Relaxed crystal structures

BaSn3S4 (P21/c), relaxed in r2SCAN+rVV10:
{"group": "P2_1/c", "cell": {"a": 12.245, "b": 11.745, "c": 6.081, "beta": 101.97}, "sites": [["Ba", "4e", 0.1298, 0.1087, -0.0415], ["Sn", "4e", 0.3657, 0.0925, 0.4608], ["Sn", "4e", 0.6122, 0.1233, 0.0552], ["Sn", "4e", 0.871, 0.1386, 0.4201], ["S", "4e", 0.0788, 0.1302, 0.441], ["S", "4e", 0.3879, 0.1176, -0.1132], ["S", "4e", 0.5749, 0.1285, 0.4718], ["S", "4e", 0.8656, 0.1432, -0.1614]]}

BaSn3S4 (P21/c), relaxed in r2SCAN+rVV10:
{"group": "P2_1/c", "cell": {"a": 12.875, "b": 11.796, "c": 6.04, "beta": 112.94}, "sites": [["Ba", "4e", 0.1875, 0.0834, 0.05], ["Sn", "4e", 0.4396, 0.1345, 0.673], ["Sn", "4e", 0.6814, 0.1339, 0.3814], ["Sn", "4e", 0.9625, 0.1405, 0.3704], ["S", "4e", 0.1732, 0.1491, 0.5395], ["S", "4e", 0.4459, 0.1475, 0.1101], ["S", "4e", 0.6592, 0.1458, 0.7993], ["S", "4e", 0.9263, 0.1484, -0.2332]]}
